Relaxed structures from a DFT study of a free-standing (110) film of 4 cation layers cut from rutile (P42/mnm) GeO2; 2×1 cell, with 4 H2O taken up on each face per 36 Å² cell

They can include metastable forms, forms that only their symmetry keeps from distorting, and reference structures, such as a clean host or a free molecule. Many lattices were held, and may come from another functional. Learned potentials proposed many of the starting structures, and made any amorphous part.

A film (16 Ge, 16 H and 40 O atoms), relaxed in r2SCAN+rVV10:
72
Lattice="5.7493 0 0 0 6.2284 0 0 0 31" pbc="T T F"
H 1.848 4.185 7.002
H 4.679 4.244 7.036
O 2.726 4.3 7.395
O 5.596 4.326 7.352
H 5.634 5.204 7.824
H 2.748 3.706 8.212
H 2.753 5.607 8.327
H 3.948 0.351 8.731
H 0.322 1.007 8.684
H 5.686 3.545 8.718
O 2.968 0.201 8.874
O 5.617 0.185 8.911
O 5.73 3.027 9.586
O 2.862 3.094 9.64
O 1.419 5.051 10.711
Ge 5.725 0.035 10.807
Ge 1.458 3.136 10.816
Ge 4.259 3.129 10.826
O 4.301 5.041 10.757
Ge 2.851 0.029 10.851
O 1.421 1.231 10.858
O 4.278 1.235 10.918
O 5.739 3.16 12.006
O 2.852 3.174 12.078
O 2.85 6.192 12.731
O 5.737 6.2 12.723
O 1.417 1.897 13.933
O 4.298 1.898 13.926
Ge 5.733 3.112 13.929
Ge 1.417 6.221 13.948
Ge 4.297 6.221 13.94
Ge 2.858 3.116 13.951
O 1.414 4.32 13.966
O 4.302 4.321 13.957
O 2.86 6.222 15.15
O 5.73 6.226 15.151
O 2.86 3.116 15.846
O 5.73 3.112 15.848
Ge 5.733 0.004 17.046
O 1.427 1.209 17.029
O 4.288 1.209 17.038
Ge 1.424 3.109 17.049
Ge 2.857 0.001 17.069
Ge 4.293 3.11 17.057
O 1.423 5.015 17.068
O 4.292 5.015 17.074
O 2.852 3.089 18.274
O 5.74 3.081 18.267
O 5.736 0.07 18.919
O 2.849 0.055 18.991
Ge 5.737 3.154 20.147
O 1.418 4.355 20.137
O 4.31 4.359 20.077
Ge 1.379 0.032 20.182
Ge 4.328 0.026 20.171
O 4.287 1.937 20.243
Ge 2.863 3.159 20.19
O 1.419 1.946 20.289
O 2.856 6.151 21.411
O 5.724 6.217 21.358
O 2.969 3.313 22.086
O 5.618 3.327 22.123
H 2.895 0.442 22.278
H 4.638 3.48 22.265
H 2.514 4.135 22.311
H 0.078 2.504 22.67
H 0.079 0.602 22.786
H 2.941 2.103 23.171
O 0.096 1.196 23.603
O 2.976 1.224 23.643
H 0.974 1.083 23.998
H 3.891 1.143 23.962

A film (16 Ge, 16 H and 40 O atoms), relaxed in r2SCAN+rVV10:
72
Lattice="5.7493 0 0 0 6.2284 0 0 0 30.9" pbc="T T F"
H 1.068 4.248 7.004
H 3.943 4.247 7.004
O 0.171 4.348 7.362
O 3.046 4.347 7.362
H 0.169 5.226 7.873
H 3.044 5.225 7.873
H 2.054 0.613 8.593
H 4.931 0.615 8.593
H 0.051 3.56 8.647
H 2.926 3.56 8.647
O 0.022 0.197 8.837
O 2.896 0.197 8.836
O 2.871 3.066 9.544
O 5.745 3.066 9.543
Ge 0.001 0.06 10.7
Ge 2.875 0.06 10.698
O 1.427 5.052 10.659
O 4.302 5.052 10.66
O 1.44 1.27 10.827
O 4.314 1.27 10.827
Ge 1.431 3.158 10.778
Ge 4.306 3.158 10.779
O 2.868 3.189 11.965
O 5.743 3.189 11.965
O 2.871 6.208 12.625
O 5.746 6.208 12.628
Ge 1.436 0.004 13.838
Ge 4.306 0.003 13.836
O 1.433 1.913 13.841
O 4.307 1.913 13.839
Ge 2.87 3.126 13.869
Ge 5.744 3.125 13.87
O 1.432 4.329 13.876
O 4.308 4.329 13.874
O 2.871 0.007 15.054
O 5.744 0.009 15.052
O 2.872 3.125 15.764
O 5.743 3.123 15.768
Ge 5.745 0.014 16.947
O 1.439 1.219 16.937
O 4.301 1.22 16.945
Ge 2.869 0.011 16.972
Ge 1.437 3.118 16.969
Ge 4.304 3.118 16.976
O 1.435 5.024 16.978
O 4.304 5.024 16.983
O 0.002 3.09 18.182
O 2.864 3.098 18.19
O 5.748 0.085 18.825
O 2.861 0.07 18.898
O 1.429 4.368 20.046
O 4.321 4.373 19.986
Ge 1.39 0.045 20.088
Ge 4.339 0.04 20.077
Ge 2.874 3.174 20.104
Ge 5.748 3.168 20.064
O 1.431 1.961 20.204
O 4.298 1.952 20.159
O 5.735 0.002 21.265
O 2.867 6.165 21.319
O 2.98 3.336 21.998
O 5.63 3.349 22.036
H 2.908 0.462 22.182
H 4.651 3.503 22.178
H 2.531 4.162 22.219
H 0.09 2.524 22.585
H 0.094 0.624 22.687
H 2.956 2.126 23.078
O 0.115 1.219 23.504
O 2.993 1.247 23.548
H 0.994 1.106 23.896
H 3.908 1.165 23.867

A film (16 Ge, 16 H and 40 O atoms), relaxed in r2SCAN+rVV10:
72
Lattice="5.7493 0 0 0 6.2284 0 0 0 31.3" pbc="T T F"
H 3.861 4.224 6.984
H 1.026 4.286 7.025
O 0.112 4.367 7.347
O 2.983 4.335 7.378
H 0.077 5.246 7.819
H 2.966 3.739 8.193
H 2.966 5.644 8.312
H 1.778 0.392 8.719
H 5.41 1.052 8.677
H 0.034 3.579 8.706
O 0.11 0.227 8.899
O 2.758 0.239 8.859
O 2.864 3.119 9.623
O 5.744 3.053 9.57
O 1.426 5.07 10.732
O 4.308 5.079 10.686
Ge 0.002 0.063 10.795
Ge 2.876 0.056 10.834
Ge 1.468 3.159 10.809
Ge 4.268 3.164 10.8
O 1.45 1.264 10.912
O 4.306 1.259 10.853
O 5.738 3.196 11.99
O 2.876 3.213 12.062
O 2.879 6.199 12.715
O 5.742 6.207 12.709
Ge 1.433 0.009 13.927
Ge 4.312 0.008 13.933
O 1.432 1.914 13.89
O 4.312 1.913 13.892
Ge 2.873 3.128 13.932
Ge 5.745 3.125 13.909
O 1.428 4.336 13.962
O 4.315 4.336 13.968
O 2.871 0.038 15.135
O 5.748 0.04 15.137
O 2.872 3.077 15.828
O 5.745 3.078 15.828
Ge 1.438 3.112 17.029
Ge 4.305 3.109 17.036
O 1.438 5.01 16.986
O 4.303 5.009 16.994
Ge 5.747 6.216 17.035
O 1.436 1.204 17.082
O 4.305 1.203 17.08
Ge 2.87 6.217 17.056
O 0.003 3.158 18.241
O 2.864 3.157 18.256
O 5.748 6.106 18.914
O 2.86 6.115 18.97
O 4.308 1.839 19.987
O 1.429 1.849 20.089
Ge 5.745 3.052 20.106
Ge 2.874 3.043 20.175
Ge 1.396 6.167 20.172
Ge 4.329 6.179 20.161
O 1.424 4.255 20.3
O 4.316 4.264 20.272
O 2.858 0.053 21.398
O 5.731 0.051 21.362
H 0.004 1.725 22.085
O 5.627 2.711 22.079
O 3.02 2.849 22.053
H 2.74 1.941 22.245
H 4.632 2.818 22.252
H 2.779 5.717 22.299
H 5.628 5.765 23.007
H 2.604 4.08 23.115
O 2.601 4.988 23.505
H 1.684 5.143 23.839
O 0.029 5.656 23.971
H 4.976 5.252 24.316
